Relaxed structures: Fm-3m Ag(100) on Immm K2PtS2(011)

10 cells of Ag(100) on 4 of K2PtS2(011), with [001] along [3-11]; the film is strained by +3.8% and −2.5% in the plane and −0.4% along its normal. The learned potential PET-MAD placed the film on the substrate, for up to three pairs of terminations. DFT then relaxed up to 6 Å on each side of the interface, with the rest of the substrate held and the rest of the film rigid, and the same atoms of each slab alone.

The interface (Ag60K32Pt16S32), relaxed in r2SCAN+rVV10:
140
Lattice="-5.4152 5.8401 0 -9.0253 -5.8401 0 0 0 46.08" pbc="T T F"
K -9.026 -4.552 6.67
K -10.831 1.288 6.67
K -7.221 1.288 6.67
K -3.611 1.288 6.67
S -10.834 -1.982 7.035
S -7.224 -1.982 7.035
S -3.614 -1.982 7.035
S -5.419 3.858 7.035
Pt -12.641 -1.1 8.28
Pt -9.031 -1.1 8.28
Pt -5.42 -1.1 8.28
Pt -1.81 -1.1 8.28
S -10.834 -0.167 9.505
S -7.224 -0.167 9.505
S -3.614 -0.167 9.505
S -5.419 5.673 9.505
K -10.831 -3.364 10.038
K -7.221 -3.364 10.038
K -9.026 2.476 10.038
K -5.416 2.476 10.038
K -12.635 -0.407 12.157
K -9.025 -0.407 12.157
K -5.415 -0.407 12.157
K -1.805 -0.407 12.157
S -9.025 -3.615 12.663
S -10.83 2.225 12.663
S -7.22 2.225 12.663
S -3.61 2.225 12.663
Pt -10.83 -2.688 13.887
Pt -7.22 -2.688 13.887
Pt -9.025 3.152 13.887
Pt -5.415 3.152 13.887
S -12.635 -1.76 15.11
S -9.025 -1.76 15.11
S -5.415 -1.76 15.11
S -7.22 4.08 15.11
K -9.025 -4.969 15.616
K -10.83 0.871 15.616
K -7.22 0.871 15.616
K -3.61 0.871 15.616
K -10.83 -1.983 17.781
K -7.22 -1.983 17.781
K -3.61 -1.983 17.781
K -5.415 3.857 17.781
S -12.635 0.649 18.287
S -9.025 0.649 18.287
S -5.415 0.649 18.287
S -1.805 0.648 18.287
Pt -9.025 -4.264 19.51
Pt -10.83 1.576 19.51
Pt -7.22 1.576 19.51
Pt -3.61 1.576 19.51
S -10.83 -3.336 20.734
S -7.22 -3.336 20.734
S -9.025 2.504 20.734
S -5.415 2.504 20.734
K -12.635 -0.705 21.24
K -9.025 -0.705 21.24
K -5.415 -0.705 21.24
K -1.805 -0.705 21.24
K -9.021 -3.61 23.373
K -10.833 2.233 23.376
K -7.226 2.241 23.385
K -3.61 2.237 23.381
S -5.422 4.907 23.848
S -10.821 -0.928 23.851
S -7.21 -0.906 23.888
S -3.625 -0.909 23.883
Pt -12.636 -0.069 25.126
Pt -1.803 -0.06 25.148
Pt -9.029 -0.053 25.154
Pt -5.416 -0.045 25.189
S -9.007 -5.071 26.421
S -10.858 0.776 26.423
S -7.249 0.793 26.462
S -3.575 0.788 26.459
K -10.781 -2.473 26.598
K -7.218 -2.463 26.629
K -9.072 3.375 26.618
K -5.416 3.358 26.593
Ag -8.801 -5.322 29.125
Ag -11.247 0.523 29.123
Ag -8.351 0.515 29.197
Ag -2.698 0.511 29.175
Ag -5.53 0.51 29.294
Ag -11.528 -2.398 29.542
Ag -8.632 -2.386 29.48
Ag -5.675 -2.387 29.483
Ag -8.188 3.439 29.543
Ag -5.346 3.432 29.59
Ag -10.096 -3.923 31.329
Ag -7.209 -3.915 31.296
Ag -9.977 -0.867 31.333
Ag -12.866 -0.829 31.335
Ag -9.741 1.91 31.332
Ag -7.091 -0.911 31.358
Ag -4.196 -0.903 31.377
Ag -1.317 -0.842 31.352
Ag -6.86 1.905 31.399
Ag -3.957 1.899 31.389
Ag -11.479 -2.39 33.316
Ag -8.599 -2.41 33.319
Ag -5.711 -2.419 33.331
Ag -8.234 3.436 33.34
Ag -5.341 3.455 33.327
Ag -8.773 -5.309 33.392
Ag -11.308 0.525 33.382
Ag -8.424 0.51 33.393
Ag -5.527 0.508 33.406
Ag -2.631 0.521 33.408
Ag -10.13 -3.861 35.405
Ag -7.242 -3.861 35.405
Ag -12.838 -0.942 35.405
Ag -9.949 -0.942 35.405
Ag -7.061 -0.941 35.405
Ag -4.173 -0.942 35.405
Ag -9.769 1.979 35.405
Ag -6.881 1.979 35.405
Ag -3.993 1.979 35.405
Ag -6.7 4.899 35.405
Ag -8.782 -5.325 37.442
Ag -11.489 -2.405 37.442
Ag -8.601 -2.405 37.442
Ag -5.713 -2.405 37.442
Ag -11.309 0.516 37.442
Ag -8.42 0.516 37.442
Ag -5.532 0.516 37.442
Ag -2.644 0.516 37.442
Ag -8.24 3.436 37.442
Ag -5.352 3.436 37.442
Ag -10.136 -3.863 39.438
Ag -7.248 -3.863 39.438
Ag -12.843 -0.943 39.438
Ag -9.955 -0.943 39.438
Ag -7.067 -0.943 39.438
Ag -4.179 -0.943 39.438
Ag -9.775 1.977 39.438
Ag -6.887 1.977 39.438
Ag -3.999 1.977 39.438
Ag -6.706 4.897 39.438

The strained slab of Fm-3m Ag(100) alone (Ag60), relaxed in r2SCAN+rVV10:
60
Lattice="-5.4152 5.8401 0 -9.0253 -5.8401 0 0 0 24" pbc="T T F"
Ag -8.78 -5.327 6.976
Ag -11.488 -2.407 6.976
Ag -8.6 -2.407 6.976
Ag -5.712 -2.407 6.976
Ag -11.308 0.513 6.976
Ag -8.419 0.513 6.976
Ag -5.531 0.513 6.976
Ag -2.643 0.513 6.976
Ag -8.239 3.433 6.976
Ag -5.351 3.433 6.976
Ag -10.134 -3.868 8.962
Ag -7.246 -3.868 8.962
Ag -12.842 -0.948 8.962
Ag -9.954 -0.947 8.962
Ag -7.065 -0.947 8.962
Ag -4.177 -0.947 8.962
Ag -9.773 1.973 8.962
Ag -6.885 1.973 8.962
Ag -3.997 1.973 8.962
Ag -6.704 4.893 8.962
Ag -8.779 -5.328 10.972
Ag -11.487 -2.408 10.972
Ag -8.599 -2.408 10.972
Ag -5.711 -2.408 10.972
Ag -11.306 0.513 10.972
Ag -8.418 0.512 10.972
Ag -5.53 0.512 10.972
Ag -2.642 0.512 10.972
Ag -8.238 3.433 10.972
Ag -5.35 3.433 10.972
Ag -10.132 -3.867 13.014
Ag -7.244 -3.867 13.014
Ag -12.839 -0.947 13.014
Ag -9.951 -0.947 13.014
Ag -7.063 -0.947 13.014
Ag -4.175 -0.947 13.014
Ag -9.771 1.973 13.014
Ag -6.883 1.973 13.014
Ag -3.994 1.973 13.014
Ag -6.702 4.893 13.014
Ag -8.783 -5.33 15.052
Ag -11.491 -2.41 15.052
Ag -8.603 -2.41 15.052
Ag -5.715 -2.41 15.052
Ag -11.31 0.51 15.052
Ag -8.422 0.51 15.052
Ag -5.534 0.51 15.052
Ag -2.646 0.51 15.052
Ag -8.242 3.43 15.052
Ag -5.354 3.43 15.052
Ag -10.138 -3.869 17.047
Ag -7.25 -3.869 17.047
Ag -12.845 -0.949 17.047
Ag -9.957 -0.949 17.047
Ag -7.069 -0.949 17.047
Ag -4.181 -0.949 17.047
Ag -9.777 1.972 17.047
Ag -6.888 1.972 17.047
Ag -4 1.972 17.047
Ag -6.708 4.891 17.047
